Relaxed structures: amorphous Hf88Al12 oxynitride with 50% N

A learned potential made each cell by melting and quenching, and DFT then relaxed it at 0 K.

A cell of the glass, with its volume free (Al5Hf35N31O31), relaxed in r2SCAN+rVV10:
102
Lattice="10.9058 0 0 0 10.9058 0 0 0 10.9058" pbc="T T T"
Hf 7.528 0.945 0.025
O 5.691 4.612 0.078
Hf 8.721 7.537 0.136
N 8.741 2.787 0.688
O 2.53 9.35 0.656
O 0.75 4.109 0.781
N 5.995 1.989 0.907
O 3.296 4.07 0.882
N 2.352 6.497 0.905
N 10.663 7.446 0.857
N 3.203 1.534 1.165
Hf 7.192 3.954 1.427
O 8.075 5.747 1.408
O 0.312 1.78 1.52
O 4.864 10.136 1.579
O 4.819 7.528 1.693
N 8.317 0.336 1.755
Al 4.839 0.952 1.966
N 7.909 8.194 1.953
Hf 1.934 2.957 2.077
Hf 3.994 5.584 2.133
Hf 0.94 6.493 2.438
Hf 9.428 1.887 2.536
O 5.396 4.101 2.668
Hf 3.303 9.24 2.663
Al 8.812 6.731 2.793
Hf 8.811 9.759 2.968
O 10.1 5.524 3.144
N 7.936 3.302 3.342
N 2.36 5.007 3.317
Hf 6.206 7.898 3.268
N 1.954 7.91 3.617
O 10.037 8.14 3.707
O 2.249 10.57 3.659
N 4.906 1.096 3.855
N 10.254 0.03 4.027
O 2.132 2.439 4.047
Hf 6.086 2.827 4.146
O 10.411 2.829 4.134
O 5.002 6.318 4.053
N 4.651 8.952 4.24
N 7.769 6.55 4.388
N 7.439 9.388 4.455
Hf 9.21 4.442 4.594
Hf 0.684 9.391 4.655
Hf 3.095 0.946 5.065
Hf 3.449 7.307 5.074
Hf 2.055 4.163 5.238
Hf 5.919 10.573 5.328
O 7.012 1.513 5.474
Hf 8.674 8.115 5.536
Hf 10.631 1.337 5.62
O 5.657 4.096 5.583
O 0.236 5.039 5.564
Hf 6.282 6.066 5.995
N 1.363 0.097 6.142
O 10.553 8.499 6.271
O 3.342 2.683 6.418
O 3.064 5.476 6.374
O 9.276 2.803 6.535
O 8.531 5.1 6.514
O 0.898 2.881 6.598
O 4.805 7.27 6.612
N 4.163 10.796 6.559
N 2.263 8.05 6.674
O 9.576 0.265 7.015
N 7.556 7.633 7.161
Hf 10.452 4.353 7.329
N 6.824 10.573 7.297
Hf 7.818 1.501 7.378
Hf 4.938 3.651 7.52
Hf 2.464 9.85 7.493
Al 0.605 7.645 7.679
O 10.218 6.377 7.846
N 6.166 5.221 7.872
Al 8.446 6.238 7.915
Al 3.348 6.791 7.888
Hf 2.047 2.544 8.296
Hf 5.097 0.368 8.43
N 6.1 2.233 8.425
Hf 7.293 9.106 8.696
Hf 10.287 10.63 8.824
N 1.7 6.612 8.947
N 0.902 9.241 8.852
N 3.449 4.052 9.003
N 0.539 3.845 9.074
O 8.875 1.363 9.316
N 3.508 1.476 9.317
O 3.602 9.9 9.296
N 4.366 7.26 9.404
N 0.779 1.149 9.645
O 8.198 6.057 9.624
Hf 5.997 6.058 9.666
N 9.003 9.288 9.71
N 6.145 10.386 9.988
Hf 2.01 5.033 10.212
O 6.68 7.894 10.365
Hf 2.416 0.312 10.577
Hf 10.553 2.692 10.616
Hf 1.364 7.929 10.569
Hf 4.46 2.834 10.661
Hf 4.848 8.836 10.713

A cell of the glass, with its volume free (Al5Hf35N31O31), relaxed in r2SCAN+rVV10:
102
Lattice="10.8336 0 0 0 10.8336 0 0 0 10.8336" pbc="T T T"
Hf 4.08 5.842 0.069
O 6 6.469 0.24
N 2.422 9.98 0.276
Hf 5.929 2.488 0.354
O 8.591 7.172 0.629
O 0.303 1.752 0.653
N 3.684 1.75 0.712
Hf 4.475 10.527 0.723
Hf 7.619 10.521 0.871
O 0.491 7.427 1.013
O 9.588 9.904 1.113
Hf 0.894 5.372 1.26
O 8.755 1.43 1.468
O 7.247 3.543 1.497
Al 9.781 8.193 1.502
O 4.745 4.095 1.577
O 2.744 6.466 1.622
N 6.05 0.868 1.712
Hf 2.169 8.551 1.69
Hf 6.651 7.28 1.923
Al 3.398 2.878 2.134
Hf 10.512 0.73 2.405
O 2.101 4.055 2.442
O 3.959 9.536 2.4
N 7.164 9.212 2.53
Al 8.025 2.489 2.723
O 0.984 9.913 2.656
O 10.436 4.954 2.767
Al 6.026 4.233 2.918
N 4.957 7.032 3.074
N 7.224 5.686 3.225
N 9.696 7.889 3.319
O 1.223 1.659 3.524
O 3.896 1.932 3.578
Hf 3.146 5.872 3.578
N 9.529 2.266 3.663
Hf 5.68 0.831 3.762
Hf 9.139 6.035 3.948
N 2.177 7.825 3.909
N 6.61 2.724 3.976
O 9.718 10.411 4.147
Hf 0.322 3.515 4.177
O 4.712 4.577 4.233
Hf 4.151 8.575 4.227
Hf 7.952 9.115 4.303
Hf 0.432 8.896 4.417
Hf 2.568 0.856 4.873
N 1.792 4.915 4.893
Hf 6.055 6.357 4.976
N 4.284 10.538 5.044
N 7.194 0.091 5.151
N 6.04 8.398 5.275
Hf 9.115 1.1 5.426
O 8.072 7.149 5.386
N 10.001 4.98 5.482
N 4.015 6.52 5.664
Al 6.588 3.188 5.79
O 1.231 10.384 5.813
N 10.711 2.512 6.044
Hf 3.277 4.126 6.012
N 10.453 7.948 6.114
O 6.978 4.896 6.276
Hf 0.684 6.087 6.394
N 2.784 2.068 6.451
Hf 5.617 9.934 6.569
N 7.914 2.387 6.786
O 5.131 3.413 6.883
Hf 9.431 3.754 7.101
N 9.677 0.085 7.298
Hf 8.374 7.92 7.264
Hf 0.744 1.438 7.541
N 2.25 5.058 7.536
O 5.774 0.861 7.621
Hf 3.526 6.837 7.572
Hf 0.204 9.191 7.66
O 7.255 9.452 7.935
N 1.813 7.941 7.988
N 4.574 8.7 7.963
O 10.417 5.451 8.092
Hf 7.767 0.763 8.158
Hf 4.114 1.992 8.212
Hf 6.338 4.738 8.298
N 7.425 6.651 8.487
N 10.309 2.643 8.748
O 1.328 10.628 8.75
O 9.734 8.019 8.803
N 4.805 5.917 8.888
N 2.147 2.43 8.956
Hf 1.125 4.208 9.103
Hf 2.912 9.282 9.158
O 3.9 0.318 9.368
O 5.248 3.262 9.441
O 8.091 4.287 9.381
Hf 5.897 7.925 9.399
Hf 9.13 6.151 9.761
N 7.558 1.474 10.065
O 3.734 7.793 10.436
Hf 1.987 1.12 10.544
Hf 9.329 2.788 10.512
O 2.307 4.856 10.571
N 10.403 4.681 10.696
N 6.12 9.471 10.735

A cell of the glass, with its volume free (Al5Hf35N31O31), relaxed in r2SCAN+rVV10:
102
Lattice="10.8225 0 0 0 10.8225 0 0 0 10.8225" pbc="T T T"
O 10.375 4.229 0.235
N 1.769 9.988 0.233
Hf 1.388 3.288 0.331
Hf 2.925 5.984 0.338
Hf 5.942 7.988 0.318
N 0.089 1.699 0.426
O 7.837 4.114 0.43
Hf 7.897 10.559 0.872
Hf 4.505 1.482 1.102
N 1.575 7.362 1.134
Hf 9.199 2.782 1.349
Hf 0.214 10.731 1.406
O 2.725 2.399 1.562
Hf 6.11 4.248 1.57
Hf 2.992 8.846 1.611
O 1.775 4.728 1.714
N 4.392 5.377 1.702
N 6.184 0.446 1.846
N 9.279 6.392 1.788
O 7.436 8.669 1.913
N 4.896 8.233 2.1
O 3.604 10.74 2.202
O 9.111 0.628 2.394
Hf 0.133 7.1 2.523
O 10.349 9.041 2.61
N 5.074 2.886 2.721
O 7.649 3.181 2.813
Al 7.958 7.148 2.819
Hf 3.255 3.924 3.017
N 6.782 5.718 3.004
O 10.313 3.109 3.169
O 0.888 0.692 3.272
Hf 4.989 6.655 3.435
Hf 5.574 9.705 3.43
Hf 6.584 1.544 3.534
N 2.395 8.806 3.678
Hf 2.69 0.051 4.079
Hf 9.281 9.652 4.204
Al 10.631 1.699 4.272
N 0.474 6.04 4.304
Al 10.473 4.395 4.414
N 3.478 5.604 4.423
O 7.321 10.453 4.363
N 4.775 0.603 4.516
N 8.223 7.866 4.549
O 2.819 2.566 4.673
Hf 7.143 4.366 4.677
N 5.101 8.277 4.798
Hf 2.117 7.12 4.955
O 7.501 2.295 5.288
O 9.717 0.554 5.353
N 8.963 4.822 5.425
Al 4.352 2.086 5.52
O 0.227 2.992 5.54
O 5.288 3.596 5.546
O 6.261 5.96 5.605
N 10.657 8.661 5.58
O 1.657 0.398 5.826
Hf 9.538 6.953 5.949
Hf 6.593 8.146 6.127
Hf 4.486 5.37 6.423
Hf 7.853 0.982 6.748
Hf 1.74 2.277 6.838
N 2.805 6.637 6.837
Hf 0.387 10.072 6.94
O 3.707 1.675 7.171
O 10.741 5.825 7.203
O 6.797 9.983 7.172
O 3.099 3.986 7.295
Hf 9.617 4.021 7.325
N 8.079 7.35 7.443
O 5.378 7.121 7.698
O 9.365 10.295 7.915
N 8.94 2.157 8.003
Hf 1.649 5.317 8.011
N 6.263 1.756 8.107
O 4.017 9.772 8.132
O 0.629 3.53 8.162
N 1.002 0.98 8.34
O 5.58 4.621 8.279
N 1.535 9.055 8.327
Al 6.886 6.027 8.381
Hf 3.442 7.853 8.428
N 8.314 4.768 8.669
Hf 4.434 2.936 8.766
Hf 5.619 10.74 8.777
Hf 8.511 8.733 8.988
Hf 2.462 10.741 9.26
Hf 7.43 2.986 9.381
N 1.942 6.615 9.439
Hf 9.962 0.965 9.474
N 9.804 7.365 9.7
N 4.147 1.024 9.905
O 2.824 4.063 9.924
Hf 0.741 8.217 10.121
N 6.801 9.559 10.068
O 7.038 6.6 10.161
N 4.036 7.794 10.471
O 5.514 3.112 10.643
Hf 9.043 5.744 10.637
N 9.736 9.986 10.632
N 8.244 1.573 10.679

A cell of the glass, with its volume free (Al4Hf35N30O31), relaxed in r2SCAN+rVV10:
100
Lattice="10.8164 0 0 0 10.8164 0 0 0 10.8164" pbc="T T T"
Hf 6.53 5.914 0.018
N 5.655 1.867 0.172
Hf 3.303 4.557 0.222
O 3.321 6.579 0.212
Al 1.484 6.978 0.167
N 7.749 3.919 0.432
Hf 9.171 8.483 0.448
N 4.545 10.184 0.457
O 10.433 9.987 0.635
Hf 6.612 10.766 0.651
Hf 3.758 1.288 0.911
Hf 8.925 2.22 0.93
O 8.249 6.537 1.08
O 5.348 7.615 1.26
Hf 0.952 2.973 1.364
O 5.263 4.968 1.536
Hf 6.186 3.163 1.74
N 10.26 4.637 1.88
O 2.279 9.375 1.894
O 1.953 1.286 2.004
O 1.237 7.012 2.049
N 2.441 4.335 2.132
Hf 0.521 10.721 2.243
O 7.294 1.469 2.341
O 8.82 8.924 2.411
Hf 4.227 9.235 2.367
N 10.174 1.727 2.523
N 4.554 2.263 2.607
O 6.222 10.042 2.641
Hf 8.572 5.549 2.802
Hf 5.038 6.389 2.955
O 7.552 3.916 3.314
Al 1.733 8.222 3.315
Hf 0.831 5.427 3.374
N 3.649 7.694 3.582
N 6.906 6.922 3.742
O 3.883 10.574 3.79
Hf 5.586 0.913 3.877
Hf 3.335 3.568 3.914
Hf 7.634 8.93 3.91
N 0.926 9.812 4.076
Hf 8.585 2.255 4.163
O 9.79 6.023 4.244
N 4.534 5.14 4.607
O 8.595 0.252 4.702
N 1.504 3.922 4.72
N 1.293 6.979 4.781
O 3.905 1.889 5.125
N 6.702 1.981 5.208
O 9.141 8.644 5.196
Hf 2.561 0.124 5.307
O 6.169 10.075 5.264
O 0.774 1.183 5.493
Hf 3.172 6.938 5.542
Hf 10.323 10.32 5.545
Hf 6.485 5.952 5.614
N 9.432 3.283 5.679
Al 0.446 2.912 5.832
Hf 10.377 7.158 5.996
N 3.073 8.966 6.082
Hf 5.257 2.721 6.552
N 8.193 6.583 6.617
N 5.302 7.155 6.633
Hf 7.394 0.433 6.696
Hf 5.019 9.146 6.765
N 0.341 8.965 7.009
N 6.354 4.433 7.099
Hf 8.814 4.591 7.176
N 2.963 0.464 7.343
N 9.311 0.358 7.419
N 10.582 5.637 7.417
O 2.887 6.276 7.539
O 6.928 9.452 7.633
N 3.579 3.663 7.718
N 0.779 2.897 7.755
N 6.135 1.537 7.912
Hf 1.477 4.921 8.139
Hf 4.758 5.389 8.083
Hf 2.145 9.477 8.064
Hf 7.58 7.646 8.291
Al 10.16 9.807 8.335
Hf 2.555 2.078 8.471
O 8.598 3.186 8.605
O 4.201 9.199 8.563
Hf 10.152 1.808 8.757
O 0.664 0.1 8.968
O 9.19 8.576 9.07
O 5.724 7.105 9.337
O 8.12 5.93 9.413
Hf 6.649 2.861 9.451
N 5.288 4.498 9.858
O 2.124 8.377 9.87
N 1.339 5.131 10.183
Hf 4.2 8.309 10.319
O 8.133 1.033 10.371
N 2.68 2.549 10.547
N 10.459 2.834 10.575
Hf 9.802 5.09 10.667
O 7.296 9.082 10.715
O 10.503 7.018 10.765

A cell of the glass, with its volume free (Al5Hf35N31O31), relaxed in r2SCAN+rVV10:
102
Lattice="10.9038 0 0 0 10.9038 0 0 0 10.9038" pbc="T T T"
Hf 2.569 5.055 0.116
N 6.143 6.113 0.08
Hf 4.157 1.903 0.261
Hf 10.298 4.919 0.357
N 2.098 1.513 0.492
O 10.58 0.18 0.682
Hf 8.559 10.565 0.716
Al 1.427 10.493 0.777
O 9.771 6.801 0.881
Hf 4.663 7.228 1.024
O 0.917 8.704 0.998
N 5.987 2.724 1.105
O 7.764 8.326 1.201
N 0.02 3.151 1.34
N 8.226 4.512 1.323
Al 5.339 9.96 1.568
O 8.445 1.649 1.697
N 1.105 5.658 1.673
O 4.586 0.641 1.826
N 3.877 5.374 1.812
Hf 5.803 4.565 1.988
O 6.952 10.539 2.049
Hf 8.198 6.512 2.188
Hf 0.249 7.438 2.342
Hf 1.304 1.932 2.446
O 1.668 10.732 2.561
N 4.477 8.708 2.686
Hf 6.633 1.493 2.794
Hf 9.299 3.228 2.821
N 6.277 6.394 2.895
Hf 2.381 5.364 3.228
N 2.581 3.143 3.51
O 9.403 7.794 3.468
O 9.197 5.15 3.591
N 1.855 7.59 3.644
Hf 2.792 9.435 3.607
O 5.579 3.4 3.785
N 10.777 2.233 3.964
N 7.994 2.367 4.215
Hf 5.136 7.249 4.273
O 5.721 0.714 4.527
O 9.094 10.63 4.457
O 3.317 0.19 4.838
Hf 4.022 2.124 4.783
O 3.636 5.817 4.837
N 0.854 5.389 5.025
Hf 8.513 8.864 5.064
Hf 1.087 3.403 5.161
Al 6.845 3.36 5.239
N 6.402 8.591 5.341
Hf 9.56 1.335 5.442
O 3.616 8.562 5.41
Hf 9.613 5.575 5.54
Hf 5.048 10.143 5.693
O 5.808 5.844 5.769
Hf 1.925 7.109 5.799
O 8.053 4.348 6.123
N 8.487 7.109 6.125
O 0.49 0.363 6.211
N 2.782 2.936 6.298
N 5.45 2.889 6.412
N 0.303 8.108 6.385
Hf 4.211 4.701 6.544
N 10.75 3.052 6.791
Hf 6.603 7.116 7.04
O 8.85 9.503 7.087
N 8.219 1.59 7.255
N 2.645 5.796 7.423
Hf 1.487 1.65 7.539
O 5.514 10.748 7.484
Hf 1.035 9.68 7.558
N 10.009 5.519 7.652
O 2.735 0.098 7.806
Hf 8.904 3.596 7.903
Hf 9.632 7.554 7.865
Hf 6.229 1.783 8.016
Hf 0.952 4.768 8.115
O 5.126 5.636 8.218
O 5.214 8.168 8.218
N 2.607 8.44 8.285
Hf 9.001 0.049 8.536
Al 3.77 6.963 8.492
O 7.796 7.002 8.686
N 0.064 0.579 8.8
O 0.001 8.669 9.033
O 1.545 3.032 9.108
N 6.88 3.51 9.074
Hf 4.109 9.881 9.05
O 4.779 1.022 9.55
Al 5.67 4.792 9.699
N 9.687 3.473 9.828
N 0.891 5.768 9.907
O 8.506 9.379 9.874
N 7.941 0.906 10.106
Hf 1.552 7.903 10.084
O 4.146 3.894 10.299
Hf 7.028 8.011 10.299
Hf 0.237 1.952 10.404
N 3.366 6.793 10.368
O 2.576 9.812 10.492
N 5.305 9.082 10.82
Hf 7.799 2.844 10.856

A cell of the glass, with its volume free (Al5Hf35N31O31), relaxed in r2SCAN+rVV10:
102
Lattice="10.8407 0 0 0 10.8407 0 0 0 10.8407" pbc="T T T"
Hf 9.749 1.002 0.039
O 3.959 6.497 0.041
Hf 1.934 2.457 0.237
N 6.249 4.722 0.28
N 9.16 3.1 0.497
N 1.147 6.807 0.523
Hf 5.535 8.905 0.754
N 1.048 9.791 0.769
Hf 7.584 6.352 0.851
N 3.279 3.901 1.271
O 0.387 1.812 1.391
Hf 2.539 8.341 1.412
O 5.522 1.95 1.533
N 9.304 7.524 1.53
Hf 4.751 5.567 1.756
O 6.883 9.998 1.819
O 2.752 1.198 1.857
N 10.725 4.694 1.91
O 8.959 0.764 1.982
N 6.043 7.161 2.008
N 4.319 9.172 2.263
Hf 8.758 9.423 2.35
Hf 1.2 0.051 2.598
Hf 9.825 2.872 2.644
Hf 1.84 5.059 2.639
Hf 6.875 1.008 2.774
N 3.274 6.466 2.941
Hf 3.976 2.273 3.012
Hf 9.712 6.097 3.082
N 7.784 5.382 3.177
O 5.187 4.131 3.279
N 2.081 9.166 3.279
O 10.433 9.814 3.44
O 7.912 2.656 3.461
Al 6.786 6.846 3.693
N 0.173 1.581 3.982
Al 6.889 3.993 4.011
O 8.103 8.03 3.97
Hf 4.058 8.226 3.989
N 5.435 1.304 4.13
N 2.498 3.68 4.058
N 0.629 6.581 4.068
O 10.201 4.193 4.327
O 7.969 10.693 4.293
O 2.966 0.887 4.719
Hf 0.828 8.476 4.733
N 5.351 6.598 4.884
Hf 4.116 4.859 5.04
Hf 9.722 0.572 5.179
Hf 1.611 2.179 5.303
N 5.603 9.223 5.465
O 6.108 4.028 5.611
O 2.871 8.589 5.631
Hf 4.715 0.22 5.658
Hf 0.427 5.188 5.662
Hf 7.719 9.133 5.75
O 9.843 9.223 5.651
O 2.542 5.66 6.164
Al 5.649 7.553 6.438
O 8.874 1.946 6.515
O 3.778 3.392 6.547
O 9.704 5.924 6.491
N 0.33 0.523 6.713
O 0.809 8.035 6.771
N 0.969 3.455 6.867
N 5.905 1.143 7.119
N 7.339 7.638 7.192
Hf 5.632 3.375 7.505
N 8.369 10.201 7.511
Al 7.754 1.081 7.628
Hf 2.691 8.229 7.616
Hf 10.486 9.533 7.55
O 4.572 7.255 7.792
Hf 10.549 2.211 7.948
Hf 2.526 4.492 7.913
Hf 8.566 6.164 8.024
N 3.442 10.259 8.031
N 6.919 4.89 8.273
O 2.253 6.427 8.644
O 9.661 4.005 8.695
Hf 4.978 0.494 8.899
O 9.574 7.905 8.865
N 4.307 4.293 8.979
O 1.099 9.037 8.996
O 8.745 1.601 9.1
Hf 7.791 9.055 9.208
Hf 5.455 6.058 9.289
N 6.227 2.312 9.364
N 0.693 1.281 9.65
Hf 7.875 3.557 9.773
Hf 2.173 10.507 9.803
N 1.517 4.196 9.922
O 6.177 10.137 9.863
O 3.526 1.474 10.101
O 8.837 5.723 10.154
N 6.726 7.507 10.206
Al 2.336 5.907 10.33
O 3.579 9.214 10.62
Hf 4.956 3.122 10.74
Hf 10.483 4.688 10.691
Hf 10.59 8.303 10.747
N 9.088 9.83 10.695
